Relaxed structures: Al(111) on HfC(110) (rock salt structure)

The metal film is strained to fit the substrate, and the learned potential PET-MAD placed it. DFT then relaxed the substrate's upper half and the film's two nearest planes, with the rest of the film rigid.

The substrate's slab alone (30 C and 30 Hf atoms), relaxed in r2SCAN+rVV10:
60
Lattice="0 4.6302 0 -19.6444 0 0 0 0 27.0212" pbc="T T F"
C -16.37 2.315 5.5
C -13.096 2.315 5.5
C -9.822 2.315 5.5
C -6.548 2.315 5.5
C -3.274 2.315 5.5
C 0 2.315 5.5
Hf -16.371 0.001 5.58
Hf -13.097 0.001 5.58
Hf -9.823 0.001 5.58
Hf -6.548 0.001 5.58
Hf -3.274 0.001 5.58
Hf 0 0.001 5.58
C -18.008 0.001 7.022
C -14.734 0.001 7.022
C -11.46 0.001 7.022
C -8.186 0.001 7.022
C -4.912 0.001 7.022
C -1.637 0.001 7.022
Hf -18.007 2.316 7.056
Hf -14.733 2.316 7.056
Hf -11.459 2.316 7.056
Hf -8.185 2.316 7.056
Hf -4.911 2.316 7.056
Hf -1.637 2.316 7.056
Hf -16.37 0 8.716
Hf -13.096 0 8.716
Hf -9.822 0 8.716
Hf -6.548 0 8.716
Hf -3.274 0 8.716
Hf 0 0 8.716
C -16.37 2.315 8.716
C -13.096 2.315 8.716
C -9.822 2.315 8.716
C -6.548 2.315 8.716
C -3.274 2.315 8.716
C 0 2.315 8.716
C -18.007 0.001 10.41
C -14.733 0.001 10.41
C -11.459 0.001 10.41
C -8.185 0.001 10.41
C -4.911 0.001 10.41
C -1.637 0.001 10.41
Hf -18.008 2.316 10.376
Hf -14.734 2.316 10.376
Hf -11.46 2.316 10.376
Hf -8.186 2.316 10.376
Hf -4.912 2.316 10.376
Hf -1.637 2.316 10.376
Hf -16.37 0.001 11.851
Hf -13.096 0.001 11.851
Hf -9.822 0.001 11.851
Hf -6.548 0.001 11.851
Hf -3.274 0.001 11.851
Hf 0 0.001 11.851
C -16.37 2.315 11.931
C -13.096 2.315 11.931
C -9.822 2.315 11.931
C -6.548 2.315 11.931
C -3.274 2.315 11.931
C 0 2.315 11.931

The strained film alone (56 Al atoms), relaxed in r2SCAN+rVV10:
56
Lattice="0 4.6302 0 -19.6444 0 0 0 0 27.0212" pbc="T T F"
Al -17.928 0.656 13.963
Al -15.121 0.656 13.963
Al -12.315 0.656 13.963
Al -9.509 0.656 13.963
Al -6.702 0.656 13.963
Al -3.896 0.656 13.963
Al -1.09 0.656 13.963
Al -19.331 2.971 13.963
Al -16.524 2.971 13.963
Al -13.718 2.971 13.963
Al -10.912 2.971 13.963
Al -8.105 2.971 13.963
Al -5.299 2.971 13.963
Al -2.493 2.971 13.963
Al -17.931 2.2 16.383
Al -15.124 2.2 16.383
Al -12.318 2.2 16.383
Al -9.512 2.2 16.383
Al -6.705 2.2 16.383
Al -3.899 2.2 16.383
Al -1.093 2.2 16.383
Al -19.334 4.515 16.383
Al -16.527 4.515 16.383
Al -13.721 4.515 16.383
Al -10.915 4.515 16.383
Al -8.108 4.515 16.383
Al -5.302 4.515 16.383
Al -2.496 4.515 16.383
Al -19.334 1.451 18.729
Al -16.527 1.451 18.729
Al -13.721 1.451 18.729
Al -10.915 1.451 18.729
Al -8.108 1.451 18.729
Al -5.302 1.451 18.729
Al -2.496 1.451 18.729
Al -17.931 3.766 18.729
Al -15.124 3.766 18.729
Al -12.318 3.766 18.729
Al -9.511 3.766 18.729
Al -6.705 3.766 18.729
Al -3.899 3.766 18.729
Al -1.092 3.766 18.729
Al -17.93 0.679 21.032
Al -15.124 0.679 21.032
Al -12.318 0.679 21.032
Al -9.511 0.679 21.032
Al -6.705 0.679 21.032
Al -3.899 0.679 21.032
Al -1.092 0.679 21.032
Al -19.334 2.994 21.032
Al -16.527 2.994 21.032
Al -13.721 2.994 21.032
Al -10.915 2.994 21.032
Al -8.108 2.994 21.032
Al -5.302 2.994 21.032
Al -2.496 2.994 21.032
